Relaxed crystal structures

LaPd2 (Cmcm), relaxed in r2SCAN:
{"group": "Cmcm", "cell": {"a": 4.322, "b": 10.138, "c": 5.814}, "sites": [["La", "4c", 0, 0.3213, 0.25], ["Pd", "4a", 0, 0, 0], ["Pd", "4c", 0, 0.6089, 0.25]]}

DyAlGe (Cmcm), relaxed in r2SCAN:
{"group": "Cmcm", "cell": {"a": 4.03, "b": 10.429, "c": 5.732}, "sites": [["Dy", "4c", 0, 0.3103, 0.25], ["Al", "4a", 0, 0, 0], ["Ge", "4c", 0, 0.6061, 0.25]]}

Y2Si (Cmcm), relaxed in r2SCAN:
{"group": "Cmcm", "cell": {"a": 4.187, "b": 11.675, "c": 6.416}, "sites": [["Y", "4a", 0, 0, 0], ["Y", "4c", 0, 0.2901, 0.25], ["Si", "4c", 0, 0.6156, 0.25]]}

Y2SiH (Cmcm), relaxed in r2SCAN:
{"group": "Cmcm", "cell": {"a": 4.127, "b": 11.752, "c": 6.538}, "sites": [["Y", "4a", 0, 0, 0], ["Y", "4c", 0, 0.2926, 0.25], ["Si", "4c", 0, 0.6123, 0.25], ["H", "4c", 0, 0.8735, 0.25]]}

Sc2Si (Cmcm), relaxed in r2SCAN:
{"group": "Cmcm", "cell": {"a": 4.011, "b": 10.346, "c": 5.936}, "sites": [["Sc", "4a", 0, 0, 0], ["Sc", "4c", 0, 0.296, 0.25], ["Si", "4c", 0, 0.6147, 0.25]]}
